Relaxed point defects in AsSb3S4Br4 (P1)

Each is one defect in a periodic cell, named by the atoms that it adds and removes. Nearby atoms may have rearranged, and its site needn't be the most stable one. Unless it was free, the lattice is the bulk crystal's, which may come from another functional.

Sb in place of one S atom (As4Br16S15Sb13, charge +4, atomic moments summing to 0.7 μB), loosely relaxed in r2SCAN+rVV10:
48
Lattice="-8.2396 -7.8412 0.0424 -8.3954 8.0039 0.0017 0.1044 -7.8977 -9.6557" pbc="T T T"
S -9.463 -3.781 -9.178
S -9.54 -11.584 -9.143
S -1.216 -7.677 -9.116
As -6.501 -7.917 -9.02
As -7.339 -11.456 -8.713
As -7.33 -3.286 -8.446
As -15.712 -7.126 -8.33
Br -4.099 -9.91 -7.954
Br -12.473 -5.824 -7.988
Br -12.471 -9.753 -7.876
Br -4.163 -5.841 -7.903
Sb -8.991 -7.741 -7.751
Br -8.302 -1.915 -6.657
Br -8.355 2.07 -6.555
Br -8.303 -9.699 -6.257
Br -8.275 -5.818 -6.29
Sb -11.538 -3.911 -6.273
Sb -3.087 -7.708 -6.169
Sb -3.165 -3.829 -6.125
Sb -11.575 -7.81 -5.942
S -5.412 -7.864 -5.264
S -5.492 -3.894 -5.204
S -13.831 -3.826 -5.249
S -5.644 0.045 -5.211
S -2.716 -5.851 -4.373
S -11.092 -5.837 -4.354
S -11.14 -1.86 -4.382
S -2.799 -1.846 -4.316
Sb -5.028 -5.865 -3.504
Sb -13.49 -1.807 -3.548
Sb -5.177 2.063 -3.522
Sb -5.134 -1.947 -3.432
Br -8.391 -0.01 -3.403
Br -8.357 -3.755 -3.188
Br -8.315 3.943 -3.086
Br -8.1 -7.725 -2.947
Sb -9.881 -1.78 -2.156
Br -3.939 -3.884 -1.651
Br -12.274 -3.801 -1.611
Br -12.25 0.089 -1.602
Br -4.027 0.073 -1.583
Sb -9.337 2.343 -1.302
Sb -0.98 -1.642 -1.236
Sb -9.518 -5.605 -1.145
S -7.244 -1.779 -0.642
S -6.999 1.86 -0.555
S -7.053 -5.529 -0.372
S -7.049 6.177 -0.387

Sb in place of one Br atom (As4Br15S16Sb13, charge +2), loosely relaxed in r2SCAN+rVV10:
48
Lattice="-8.2396 -7.8412 0.0424 -8.3954 8.0039 0.0017 0.1044 -7.8977 -9.6557" pbc="T T T"
S -1.345 -7.787 -9.161
S -9.127 -7.675 -9.182
S -9.491 -11.659 -9.123
S -9.605 -3.778 -9.077
As -6.82 -7.395 -8.947
As -7.246 -11.705 -8.69
As -7.443 -3.386 -8.431
As -7.647 0.436 -8.318
Br -4.146 -5.848 -8.051
Br -12.54 -9.761 -7.932
Br -4.178 -9.797 -7.91
Br -12.57 -5.743 -7.936
Br -8.472 -1.763 -6.542
Br -8.504 2.025 -6.54
Br -8.236 -9.486 -6.366
Sb -7.501 -7.019 -6.362
Sb -11.513 -7.708 -6.153
Sb -3.036 -7.724 -6.213
Sb -3.187 -3.808 -6.113
Sb -11.504 -3.687 -6.111
S -5.605 0.089 -5.323
S -5.407 -7.761 -5.19
S -5.515 -3.931 -5.246
S -13.818 -3.775 -5.19
S -11.1 -5.8 -4.374
S -2.704 -5.829 -4.357
S -2.857 -1.849 -4.394
S -11.145 -1.698 -4.366
Sb -5.192 -1.852 -3.555
Sb -5.202 2.01 -3.599
Sb -4.97 -5.77 -3.352
Sb -13.387 -1.937 -3.324
Br -8.299 -4.013 -3.202
Br -8.293 4.204 -3.106
Br -8.064 0.158 -2.992
Br -8.181 -7.784 -2.928
Br -4.128 0.054 -1.663
Br -3.94 -3.85 -1.636
Br -12.281 -3.705 -1.622
Br -12.303 0.2 -1.575
Sb -9.432 -5.708 -1.313
Sb -9.235 -1.789 -1.26
Sb -9.298 2.258 -1.263
Sb -1.114 -1.856 -1.239
S -6.901 -2.23 -0.579
S -6.947 2.523 -0.406
S -7.08 -5.797 -0.328
S -7.164 6.143 -0.322

Sb in place of one Br atom (As4Br15S16Sb13, charge +4), loosely relaxed in r2SCAN+rVV10:
48
Lattice="-8.2396 -7.8412 0.0424 -8.3954 8.0039 0.0017 0.1044 -7.8977 -9.6557" pbc="T T T"
S -1.248 -7.805 -9.201
S -9.489 -11.75 -9.135
S -9.63 -7.773 -9.054
S -9.465 -3.694 -9.115
As -15.712 -7.532 -8.566
As -7.32 -3.264 -8.352
As -7.396 -11.942 -8.227
Br -12.471 -9.787 -7.971
Br -4.117 -9.832 -7.979
As -7.586 -7.697 -8.03
Br -4.176 -5.82 -7.959
Br -12.45 -5.713 -8.002
Br -8.366 2.349 -6.566
Br -8.26 -9.804 -6.532
Br -8.318 -5.934 -6.48
Br -8.242 -1.962 -6.536
Sb -3.059 -7.773 -6.173
Sb -11.379 -7.691 -6.218
Sb -3.054 -3.844 -6.232
Sb -11.367 -3.696 -6.237
S -13.73 -3.716 -5.358
S -5.488 0.111 -5.401
S -5.423 -3.912 -5.346
S -5.366 -7.817 -5.242
S -10.977 -5.785 -4.405
S -2.626 -5.815 -4.412
S -10.972 -1.768 -4.413
S -2.688 -1.82 -4.437
Sb -13.317 -5.608 -3.79
Sb -5.021 -2.012 -3.792
Sb -4.93 -5.867 -3.495
Sb -13.275 -1.746 -3.496
Br -8.094 0.155 -3.19
Br -8.05 -7.784 -3.034
Br -8.115 -3.869 -3.023
Br -8.153 4.117 -2.934
Br -12.243 -3.817 -1.674
Br -3.893 -3.798 -1.69
Br -12.28 0.196 -1.64
Sb -6.091 0.14 -1.528
Sb -9.278 -5.738 -1.399
Sb -1.012 -1.863 -1.377
Sb -9.399 -1.866 -1.097
Sb -9.398 2.257 -1.097
S -7.062 6.269 -0.358
S -6.977 -5.816 -0.319
S -7.016 -1.781 -0.324
S -7.046 2.002 -0.205

Sb in place of one Br atom (As4Br15S16Sb13, charge +6), loosely relaxed in r2SCAN+rVV10:
48
Lattice="-8.2396 -7.8412 0.0424 -8.3954 8.0039 0.0017 0.1044 -7.8977 -9.6557" pbc="T T T"
S -1.586 -7.915 -9.271
S -9.393 -11.666 -9.157
S -9.485 -7.632 -9.172
S -14.842 -6.484 -9.214
S -9.696 -3.826 -9.153
As -7.519 -3.77 -8.539
As -7.334 -11.187 -8.383
Br -12.472 -9.568 -8.371
As -7.365 -7.369 -8.399
Sb -12.65 -6.993 -8.304
As -8.048 -0.06 -8.306
Br -4.16 -5.727 -7.96
Br -4.2 -9.818 -7.95
Br -8.533 1.74 -6.556
Br -8.132 -9.822 -6.495
Br -8.226 -5.759 -6.541
Br -8.116 -1.654 -6.45
Sb -3.036 -7.617 -6.202
Sb -3.106 -3.872 -6.161
Sb -11.443 -3.425 -6.208
S -13.291 -7.397 -5.804
Sb -10.784 -7.747 -5.631
S -5.428 -7.785 -5.328
S -5.461 -3.781 -5.284
S -13.756 -3.721 -5.29
S -2.744 -5.715 -4.424
S -11.024 -1.713 -4.428
S -10.918 -5.659 -4.195
S -2.7 -1.91 -4.205
Sb -5.173 -5.845 -3.647
Sb -13.386 -5.637 -3.612
Sb -13.412 -1.707 -3.598
Sb -5.076 -1.97 -3.432
Br -8.086 0.24 -3.076
Br -8.094 4.127 -3.073
Br -8.145 -3.919 -2.973
Br -8.206 -7.616 -2.929
Sb -9.808 -5.729 -1.814
Br -12.159 0.319 -1.777
Br -12.32 -3.871 -1.711
Br -4.241 -3.692 -1.63
Br -4.031 0.2 -1.607
Sb -9.268 2.078 -1.498
Sb -1.201 -2.027 -1.237
Sb -9.336 -1.799 -1.136
S -6.986 -1.666 -0.311
S -7.006 2.259 -0.342
S -7.284 6.117 -0.24

Sb in place of one Br atom (As4Br15S16Sb13, charge -2), loosely relaxed in r2SCAN+rVV10:
48
Lattice="-8.2396 -7.8412 0.0424 -8.3954 8.0039 0.0017 0.1044 -7.8977 -9.6557" pbc="T T T"
S -9.531 -11.771 -9.171
S -1.237 -7.817 -9.2
S -9.469 -7.823 -9.132
S -9.613 -3.778 -9.128
As -15.657 -7.587 -8.609
As -7.365 -11.594 -8.498
As -7.378 -7.461 -8.24
Br -4.141 -9.836 -7.953
Br -4.142 -5.878 -7.967
Br -12.486 -5.802 -7.982
As -7.614 -3.954 -8.034
Br -12.389 -9.753 -7.945
Br -8.273 -9.839 -6.57
Br -8.442 -1.97 -6.482
Br -8.564 2.085 -6.514
Sb -8.301 -5.859 -6.281
Sb -11.169 -7.443 -6.199
Sb -3.017 -3.677 -6.181
Sb -2.98 -7.658 -6.133
Sb -11.419 -3.633 -6.137
S -5.352 -7.807 -5.294
S -13.793 -3.774 -5.281
S -5.388 -3.825 -5.348
S -5.47 0.15 -5.328
S -2.722 -5.799 -4.372
S -11.09 -5.69 -4.353
S -11.081 -1.782 -4.352
S -2.701 -1.82 -4.412
Sb -13.481 -5.77 -3.604
Sb -5.084 -5.78 -3.599
Sb -5.047 -1.787 -3.626
Sb -13.41 -1.776 -3.493
Br -8.189 -7.738 -3.172
Br -8.187 -3.92 -3.153
Br -8.128 0.096 -2.984
Br -8.146 4.07 -2.977
Br -3.966 -3.892 -1.688
Br -4.06 0.095 -1.665
Br -12.33 0.192 -1.676
Br -12.353 -3.726 -1.623
Sb -9.302 -5.811 -1.355
Sb -9.301 -1.869 -1.234
Sb -0.951 -1.902 -1.232
Sb -9.334 2.126 -1.17
S -6.99 -5.845 -0.416
S -6.992 -2.121 -0.416
S -7.067 6.347 -0.415
S -7.053 2.16 -0.182

Sb in place of one Br atom (As4Br15S16Sb13, charge -4), relaxed in r2SCAN+rVV10:
48
Lattice="-8.2396 -7.8412 0.0424 -8.3954 8.0039 0.0017 0.1044 -7.8977 -9.6557" pbc="T T T"
S -9.53 -7.801 -9.113
S -1.177 -7.723 -9.135
S -9.596 -3.729 -9.08
S -9.288 -11.921 -9.024
As -7.319 -7.691 -8.607
As -7.026 -12.005 -8.49
Sb -12.353 -5.782 -8.398
As -7.46 -3.413 -8.336
As -14.98 -6.432 -8.149
Br -12.297 -9.846 -7.952
Br -4.134 -9.769 -7.97
Br -4.172 -5.876 -7.996
Br -8.258 -10.042 -6.552
Br -8.531 -5.843 -6.452
Br -8.336 -1.875 -6.544
Sb -11.311 -7.535 -6.309
Sb -11.519 -3.869 -6.346
Sb -2.966 -3.832 -6.072
Sb -2.988 -7.736 -6.044
Br -8.815 1.848 -5.999
S -5.436 -3.883 -5.411
S -13.823 -3.831 -5.368
S -5.446 0.097 -5.43
S -5.484 -7.815 -5.342
S -11.094 -5.723 -4.413
S -2.748 -1.997 -4.343
S -11.139 -1.692 -4.309
S -2.931 -5.851 -4.23
Sb -13.457 -5.776 -3.686
Sb -5.33 -5.834 -3.73
Sb -5.074 -1.919 -3.607
Sb -13.441 -1.754 -3.558
Br -8.114 -3.665 -3.095
Br -8.433 0.134 -3.066
Br -8.074 -7.926 -3.04
Br -8.264 3.956 -3.027
Br -4.042 0.083 -1.804
Br -12.355 -3.815 -1.701
Br -4.13 -3.763 -1.66
Br -12.571 0.128 -1.619
Sb -9.237 -1.847 -1.224
Sb -9.38 2.2 -1.228
Sb -9.366 -5.874 -1.095
Sb -1.003 -1.712 -1.105
S -6.835 -5.668 -0.633
S -6.953 -1.543 -0.452
S -7.082 2.06 -0.352
S -7.072 6.007 -0.275

Sb in place of one Br atom (As4Br15S16Sb13, charge +3, atomic moments summing to 0.6 μB), loosely relaxed in r2SCAN+rVV10:
48
Lattice="-8.2396 -7.8412 0.0424 -8.3954 8.0039 0.0017 0.1044 -7.8977 -9.6557" pbc="T T T"
S -1.31 -7.771 -9.184
S -9.231 -7.685 -9.178
S -9.503 -11.65 -9.125
S -9.568 -3.743 -9.135
As -6.965 -7.522 -9.013
As -7.276 -11.676 -8.645
As -7.427 -3.293 -8.439
As -7.603 0.495 -8.358
Br -4.181 -5.879 -8.006
Br -4.171 -9.79 -7.914
Br -12.566 -9.743 -7.911
Br -12.586 -5.738 -7.927
Br -8.383 -1.796 -6.592
Br -8.469 2.024 -6.562
Br -8.25 -9.554 -6.334
Sb -7.441 -7.139 -6.322
Sb -3.03 -7.72 -6.223
Sb -11.521 -7.701 -6.147
Sb -3.213 -3.803 -6.113
Sb -11.51 -3.709 -6.106
S -5.606 0.104 -5.311
S -5.371 -7.822 -5.162
S -5.53 -3.931 -5.219
S -13.814 -3.778 -5.171
S -11.091 -5.789 -4.357
S -2.688 -5.822 -4.368
S -2.856 -1.842 -4.393
S -11.119 -1.723 -4.361
Sb -5.193 -1.833 -3.559
Sb -5.193 2.01 -3.579
Sb -4.929 -5.753 -3.319
Sb -13.352 -1.962 -3.3
Br -8.293 -3.88 -3.126
Br -8.271 4.175 -3.104
Br -8.143 -7.707 -2.975
Br -8.136 0.113 -3.038
Br -3.962 -3.837 -1.617
Br -12.286 -3.739 -1.573
Br -4.119 0.051 -1.642
Br -12.268 0.209 -1.557
Sb -9.442 -5.709 -1.302
Sb -1.086 -1.853 -1.279
Sb -9.322 -1.793 -1.307
Sb -9.307 2.25 -1.305
S -6.943 -2.12 -0.545
S -6.948 2.352 -0.452
S -7.134 6.177 -0.368
S -7.067 -5.719 -0.337

Sb in place of one Br atom (As4Br15S16Sb13, charge +5, atomic moments summing to 0.7 μB), loosely relaxed in r2SCAN+rVV10:
48
Lattice="-8.2396 -7.8412 0.0424 -8.3954 8.0039 0.0017 0.1044 -7.8977 -9.6557" pbc="T T T"
S -14.828 -6.353 -9.395
S -1.426 -7.825 -9.233
S -9.46 -7.649 -9.164
S -9.718 -3.87 -9.188
S -9.401 -11.7 -9.142
Sb -12.663 -6.843 -8.469
As -7.584 -3.687 -8.454
As -7.342 -11.237 -8.352
Br -12.464 -9.439 -8.373
As -7.344 -7.362 -8.389
As -7.847 0.035 -8.249
Br -4.088 -9.795 -7.937
Br -4.117 -5.778 -7.941
Br -8.167 -9.824 -6.491
Br -8.217 -5.823 -6.516
Br -8.449 1.768 -6.46
Br -8.573 -2.061 -6.359
Sb -2.97 -7.655 -6.18
Sb -3.106 -3.857 -6.159
Sb -11.283 -3.395 -6.188
S -13.356 -7.302 -5.893
Sb -10.872 -7.705 -5.727
S -5.389 -7.801 -5.335
S -5.472 -3.787 -5.32
S -13.72 -3.672 -5.321
S -2.744 -5.691 -4.423
S -11.061 -1.716 -4.351
S -2.755 -1.845 -4.26
S -10.936 -5.681 -4.209
Sb -5.173 -5.851 -3.664
Sb -13.42 -5.62 -3.702
Sb -13.464 -1.755 -3.616
Sb -5.114 -1.972 -3.455
Br -8.068 0.166 -3.055
Br -8.124 4.107 -3.101
Br -8.23 -7.646 -2.894
Br -8.154 -3.989 -2.909
Br -12.127 0.386 -1.754
Sb -9.884 -5.784 -1.747
Br -12.342 -3.878 -1.714
Br -4.245 -3.683 -1.669
Br -4.044 0.173 -1.642
Sb -9.217 2.098 -1.481
Sb -1.191 -1.936 -1.181
Sb -9.301 -1.819 -1.133
S -6.97 -1.738 -0.282
S -6.992 2.265 -0.289
S -7.25 6.035 -0.258

Sb in place of one Br atom (As4Br15S16Sb13, charge -1, atomic moments summing to 0.5 μB), loosely relaxed in r2SCAN+rVV10:
48
Lattice="-8.2396 -7.8412 0.0424 -8.3954 8.0039 0.0017 0.1044 -7.8977 -9.6557" pbc="T T T"
S -9.547 -11.742 -9.174
S -1.239 -7.817 -9.209
S -9.425 -7.758 -9.129
S -9.53 -3.796 -9.128
As -15.661 -7.553 -8.61
As -7.386 -11.586 -8.476
As -7.295 -7.45 -8.329
As -7.473 -3.868 -8.124
Br -4.152 -5.866 -7.964
Br -4.136 -9.843 -7.935
Br -12.425 -9.714 -7.911
Br -12.525 -5.799 -7.942
Br -8.277 -9.808 -6.588
Sb -8.331 -5.79 -6.464
Br -8.376 -1.986 -6.524
Br -8.584 2.091 -6.526
Sb -11.415 -7.656 -6.121
Sb -2.994 -7.692 -6.134
Sb -3.039 -3.78 -6.137
Sb -11.456 -3.664 -6.118
S -5.373 -7.78 -5.281
S -5.412 -3.884 -5.295
S -5.517 0.093 -5.282
S -13.804 -3.755 -5.249
S -2.704 -5.804 -4.358
S -2.763 -1.858 -4.379
S -11.085 -1.768 -4.352
S -11.106 -5.73 -4.332
Sb -5.049 -5.822 -3.518
Sb -13.442 -5.729 -3.521
Sb -5.097 -1.87 -3.526
Sb -13.421 -1.758 -3.5
Br -8.213 -7.706 -3.212
Br -8.199 -3.923 -3.176
Br -8.109 0.093 -3.031
Br -8.124 4.092 -3.024
Br -3.944 -3.87 -1.658
Br -4.083 0.073 -1.66
Br -12.274 0.207 -1.655
Br -12.369 -3.736 -1.626
Sb -9.308 -5.795 -1.37
Sb -0.919 -1.879 -1.241
Sb -9.281 -1.847 -1.221
Sb -9.279 2.145 -1.223
S -7.005 -5.814 -0.41
S -6.983 -2.116 -0.416
S -15.279 -1.441 -0.407
S -6.985 2.169 -0.266

Sb in place of one Br atom (As4Br15S16Sb13, charge -3, atomic moments summing to 0.5 μB), loosely relaxed in r2SCAN+rVV10:
48
Lattice="-8.2396 -7.8412 0.0424 -8.3954 8.0039 0.0017 0.1044 -7.8977 -9.6557" pbc="T T T"
S -9.554 -7.792 -9.196
S -9.575 -11.674 -9.121
S -1.164 -7.809 -9.104
S -9.556 -3.746 -9.116
As -7.426 -7.517 -8.458
As -7.429 -11.422 -8.382
Sb -12.324 -5.814 -8.386
As -7.407 -3.374 -8.391
As -14.751 -6.784 -8.25
Br -4.188 -9.795 -7.981
Br -4.196 -5.928 -7.995
Br -12.453 -9.819 -7.908
Br -8.306 -1.906 -6.556
Br -8.356 -9.791 -6.506
Br -8.409 -5.943 -6.544
Br -8.695 2.292 -6.441
Sb -11.36 -7.613 -6.326
Sb -11.53 -3.89 -6.324
Sb -3.055 -7.809 -6.113
Sb -3.018 -3.872 -6.069
S -5.457 0.064 -5.387
S -5.444 -7.827 -5.303
S -5.453 -3.964 -5.325
S -13.815 -3.83 -5.347
S -11.064 -5.751 -4.436
S -2.793 -5.881 -4.299
S -2.753 -2.057 -4.312
S -11.111 -1.718 -4.337
Sb -13.413 -5.813 -3.659
Sb -5.16 -5.868 -3.582
Sb -5.077 -1.964 -3.592
Sb -13.398 -1.817 -3.545
Br -8.179 -3.773 -3.106
Br -8.21 0.082 -3.103
Br -8.179 3.927 -3.065
Br -8.056 -7.805 -2.978
Br -4.075 0.055 -1.766
Br -12.324 -3.808 -1.68
Br -4.063 -3.843 -1.636
Br -12.452 0.109 -1.616
Sb -9.327 -1.871 -1.369
Sb -9.358 2.22 -1.261
Sb -1.007 -1.722 -1.135
Sb -9.345 -5.898 -1.007
S -7.057 5.988 -0.357
S -6.934 -5.495 -0.335
S -7.053 -1.85 -0.326
S -7.065 2.018 -0.343

As in place of one S atom (As5Br16S15Sb12, charge +1), loosely relaxed in r2SCAN+rVV10:
48
Lattice="-8.2396 -7.8412 0.0424 -8.3954 8.0039 0.0017 0.1044 -7.8977 -9.6557" pbc="T T T"
S -1.236 -7.745 -9.194
S -9.562 -11.744 -9.095
S -9.532 -3.569 -9.096
S -9.606 -7.877 -9.027
As -7.421 -7.745 -8.37
As -15.712 -7.251 -8.447
As -7.364 -3.214 -8.436
As -7.422 -11.474 -8.263
Br -4.441 -5.837 -8.104
Br -4.235 -9.87 -7.997
Br -12.413 -5.786 -8.005
Br -12.563 -9.716 -7.937
Br -8.31 -5.858 -6.753
Br -8.197 -1.873 -6.568
Br -8.443 1.987 -6.567
Br -8.33 -10.087 -6.386
Sb -11.374 -7.695 -6.167
Sb -3.209 -7.748 -6.234
Sb -3.202 -3.847 -6.194
Sb -11.414 -3.72 -6.195
S -5.504 -7.833 -5.291
S -5.52 -3.885 -5.288
S -13.732 -3.821 -5.3
S -5.464 0.137 -5.304
S -2.748 -1.948 -4.455
S -11.042 -1.696 -4.463
S -2.745 -5.856 -4.444
S -10.919 -5.729 -4.44
Sb -5.071 -5.842 -3.573
Sb -13.241 -5.732 -3.606
Sb -5.052 -1.914 -3.565
Sb -13.354 -1.766 -3.531
Br -8.134 -7.791 -3.132
Br -8.098 -3.857 -3.062
Br -8.285 3.99 -2.988
Br -7.815 0.296 -2.586
Br -4.009 -3.847 -1.696
Br -12.222 -3.7 -1.662
Br -3.921 0.039 -1.709
Br -12.335 0.158 -1.697
Sb -9.265 -5.675 -1.344
Sb -1.034 -1.698 -1.325
Sb -9.455 -1.829 -1.066
Sb -9.446 2.412 -1.065
As -6.876 1.652 -0.653
S -6.971 -5.767 -0.365
S -7.088 6.232 -0.414
S -7.09 -1.923 -0.201

As in place of one S atom (As5Br16S15Sb12, charge +3), loosely relaxed in r2SCAN+rVV10:
48
Lattice="-8.2396 -7.8412 0.0424 -8.3954 8.0039 0.0017 0.1044 -7.8977 -9.6557" pbc="T T T"
S -9.63 -11.804 -9.252
S -1.263 -7.762 -9.173
S -9.558 -3.571 -9.096
As -8.612 -8.602 -8.8
As -7.442 -11.77 -8.686
As -15.738 -7.305 -8.376
As -7.367 -3.226 -8.417
As -6.877 -6.978 -8.141
Br -12.598 -5.752 -7.983
Br -12.507 -9.846 -7.926
Br -4.243 -9.818 -7.93
Br -4 -5.833 -7.938
Br -8.421 -9.647 -6.657
Br -8.396 -5.864 -6.604
Br -8.316 -1.738 -6.62
Br -8.378 2.032 -6.601
Sb -11.628 -3.803 -6.256
Sb -11.475 -7.754 -6.068
Sb -3.06 -7.78 -6.096
Sb -3.117 -3.826 -6.144
S -5.566 0.026 -5.265
S -5.391 -7.845 -5.202
S -5.432 -3.921 -5.219
S -13.883 -3.773 -5.204
S -2.656 -5.871 -4.357
S -11.102 -5.792 -4.402
S -2.774 -1.821 -4.357
S -11.081 -1.853 -4.332
Sb -4.949 -5.876 -3.454
Sb -5.102 -1.893 -3.522
Sb -13.402 -1.792 -3.46
Sb -5.165 2.041 -3.539
Br -8.275 -3.845 -3.25
Br -8.081 -7.785 -3.062
Br -8.269 0.015 -3.088
Br -8.321 3.913 -3.014
Sb -9.596 -1.99 -1.928
Br -3.865 -3.892 -1.604
Br -12.298 -3.85 -1.618
Br -12.226 0.111 -1.571
Br -4.075 0.118 -1.586
Sb -9.528 -5.802 -1.286
Sb -1.046 -1.709 -1.309
Sb -9.4 2.47 -1.128
S -7.081 -5.696 -0.443
S -7.244 -1.918 -0.419
S -7.092 6.216 -0.404
S -7.03 2.231 -0.306

As in place of one S atom (As5Br16S15Sb12, charge +5), loosely relaxed in r2SCAN+rVV10:
48
Lattice="-8.2396 -7.8412 0.0424 -8.3954 8.0039 0.0017 0.1044 -7.8977 -9.6557" pbc="T T T"
S -1.282 -7.761 -9.17
S -9.512 -11.669 -9.137
S -9.49 -7.84 -9.024
S -9.506 -3.621 -9.007
As -7.268 -11.632 -8.63
As -15.794 -7.254 -8.358
Br -12.31 -5.742 -8.25
As -7.317 -3.274 -8.35
Br -4.196 -5.824 -7.976
Br -4.138 -9.853 -7.881
Br -12.524 -9.77 -7.876
As -7.507 -7.801 -7.888
Br -8.442 2.028 -6.583
Br -8.256 -5.953 -6.492
Br -8.165 -1.899 -6.495
Br -8.207 -9.559 -6.383
Sb -3.164 -3.885 -6.244
Sb -11.275 -3.528 -6.183
Sb -3.033 -7.648 -6.148
Sb -11.234 -7.859 -6.046
S -5.388 -7.809 -5.295
S -13.652 -3.887 -5.311
S -5.474 -3.878 -5.297
S -5.424 0.199 -5.331
S -10.789 -5.822 -4.387
S -2.736 -1.866 -4.358
S -10.993 -1.744 -4.372
S -2.72 -5.811 -4.345
Sb -13.079 -5.747 -3.707
Sb -5.117 -5.827 -3.649
Sb -13.347 -1.785 -3.564
Sb -5.097 -1.842 -3.579
Br -8.156 -3.895 -3.103
Br -8.081 0.324 -3.097
Br -8.111 3.879 -3.125
Br -8.043 -7.719 -2.951
As -6.94 2.12 -2.04
Br -12.384 -3.87 -1.687
Br -4.227 0.201 -1.663
Br -4.016 -3.741 -1.583
Br -12.429 0.052 -1.551
Sb -9.328 -5.733 -1.465
Sb -9.304 -1.868 -1.121
Sb -1.028 -1.784 -1.134
Sb -10.712 2.19 -0.566
S -7.018 -5.687 -0.355
S -6.955 -1.952 -0.342
S -7.069 6.15 -0.327

As in place of one S atom (As5Br16S15Sb12, charge +7), loosely relaxed in r2SCAN+rVV10:
48
Lattice="-8.2396 -7.8412 0.0424 -8.3954 8.0039 0.0017 0.1044 -7.8977 -9.6557" pbc="T T T"
S -9.573 -11.654 -9.173
As -5.814 -7.187 -9.231
S -9.534 -3.735 -9.226
S -1.252 -7.733 -9.128
As -7.352 -11.584 -8.659
As -7.434 -3.264 -8.418
As -15.748 -7.201 -8.316
Br -4.106 -5.73 -8.263
Br -4.161 -9.926 -7.938
Br -12.404 -5.941 -7.915
Br -12.551 -9.792 -7.835
As -9.462 -8.063 -7.562
Br -8.34 -6.172 -6.774
Br -8.411 -1.873 -6.598
Br -8.366 2.049 -6.559
Br -8.429 -9.71 -6.253
Sb -11.438 -3.753 -6.222
Sb -3.01 -7.905 -6.14
Sb -3.173 -3.704 -6.096
Sb -11.668 -7.725 -5.96
S -13.809 -3.814 -5.325
S -5.402 -7.637 -5.24
S -5.741 0.009 -5.244
S -5.529 -4.126 -5.147
S -2.393 -5.911 -4.47
S -11.088 -5.916 -4.359
S -11.124 -1.748 -4.413
S -2.944 -1.853 -4.317
Sb -4.586 -5.932 -3.592
Sb -13.465 -5.659 -3.563
Sb -13.487 -1.855 -3.572
Sb -5.394 -1.926 -3.558
Br -8.431 -3.776 -3.205
Br -8.109 0.014 -3.128
Br -8.355 3.999 -3.143
Br -8.075 -7.672 -2.96
Br -12.261 -3.693 -1.824
Br -4.179 -4.142 -1.718
Br -12.658 0.336 -1.671
Sb -9.296 -1.94 -1.527
Br -4.281 0.03 -1.435
Sb -0.976 -1.694 -1.263
Sb -9.15 2.326 -1.31
Sb -9.459 -5.755 -1.214
S -6.766 2.467 -0.619
S -7.085 -1.95 -0.457
S -7.066 -5.622 -0.362
S -7.073 6.172 -0.369

As in place of one S atom (As5Br16S15Sb12, charge -1), loosely relaxed in r2SCAN+rVV10:
48
Lattice="-8.2396 -7.8412 0.0424 -8.3954 8.0039 0.0017 0.1044 -7.8977 -9.6557" pbc="T T T"
S -1.263 -7.772 -9.21
S -9.555 -3.745 -9.167
S -9.483 -11.66 -9.144
S -9.484 -7.646 -9.146
As -7.324 -3.574 -8.625
As -7.359 -11.33 -8.374
As -7.346 -7.278 -8.361
As -15.791 -7.386 -8.336
Br -4.124 -9.865 -7.955
Br -12.448 -9.771 -7.961
Br -4.189 -5.885 -7.965
Br -12.466 -5.787 -7.951
Br -8.435 2.037 -6.572
Br -8.314 -9.915 -6.511
Br -8.314 -5.847 -6.526
Br -8.619 -1.703 -6.516
Sb -3.132 -3.837 -6.16
Sb -3.017 -7.85 -6.122
Sb -11.404 -7.702 -6.137
Sb -11.382 -3.709 -6.129
S -5.414 -7.866 -5.293
S -5.477 -3.902 -5.306
S -13.743 -3.811 -5.284
S -5.502 0.087 -5.323
S -2.725 -5.864 -4.386
S -10.993 -5.784 -4.375
S -2.77 -1.898 -4.409
S -11.08 -1.787 -4.345
Sb -5.062 -5.889 -3.56
Sb -5.11 -1.92 -3.581
Sb -13.438 -1.808 -3.556
Sb -13.332 -5.773 -3.529
Br -8.296 4.124 -3.175
Br -8.119 -7.835 -3.083
Br -8.1 -3.827 -3.074
Br -8.107 0.099 -3.05
Br -12.233 -3.779 -1.684
Br -4.048 -3.848 -1.681
Br -12.388 0.145 -1.658
Br -4.033 0.067 -1.694
Sb -0.997 -1.839 -1.31
Sb -9.407 2.274 -1.285
Sb -9.229 -5.685 -1.242
Sb -9.266 -1.673 -1.23
As -6.902 2.313 -0.447
S -7.076 6.09 -0.428
S -6.961 -5.856 -0.287
S -6.979 -1.827 -0.288

As in place of one S atom (As5Br16S15Sb12, charge +2, atomic moments summing to 0.6 μB), loosely relaxed in r2SCAN+rVV10:
48
Lattice="-8.2396 -7.8412 0.0424 -8.3954 8.0039 0.0017 0.1044 -7.8977 -9.6557" pbc="T T T"
S -9.663 -11.752 -9.251
S -1.238 -7.755 -9.186
S -9.528 -3.662 -9.117
As -8.907 -8.4 -8.91
As -7.528 -11.573 -8.524
As -15.707 -7.242 -8.429
As -7.374 -3.233 -8.399
As -7.008 -7.054 -8.126
Br -4.232 -9.89 -7.973
Br -12.473 -5.808 -8.003
Br -12.49 -9.792 -7.933
Br -4.101 -5.843 -7.943
Br -8.342 -1.775 -6.608
Br -8.384 2.066 -6.636
Br -8.327 -9.946 -6.491
Br -8.342 -5.808 -6.519
Sb -11.551 -3.793 -6.26
Sb -3.126 -3.809 -6.159
Sb -11.382 -7.763 -6.067
Sb -3.095 -7.79 -6.104
S -5.431 -7.862 -5.257
S -13.828 -3.839 -5.259
S -5.493 0.041 -5.305
S -5.45 -3.883 -5.245
S -2.707 -5.871 -4.376
S -11.046 -5.8 -4.392
S -2.769 -1.867 -4.354
S -11.11 -1.833 -4.367
Sb -5.014 -5.871 -3.483
Sb -13.363 -5.814 -3.529
Sb -5.106 -1.903 -3.533
Sb -13.438 -1.813 -3.524
Br -8.23 -3.797 -3.174
Br -8.255 0.038 -3.15
Br -8.099 -7.822 -3.068
Br -8.286 3.89 -3.002
Sb -9.564 -1.912 -1.798
Br -12.304 -3.807 -1.654
Br -3.964 -3.911 -1.64
Br -12.346 0.13 -1.628
Br -4.026 0.086 -1.61
Sb -9.443 -5.781 -1.279
Sb -1.028 -1.755 -1.292
Sb -9.249 2.301 -1.109
S -7.059 -5.67 -0.402
S -7.085 6.177 -0.406
S -7.375 -1.717 -0.316
S -6.927 2.214 -0.262
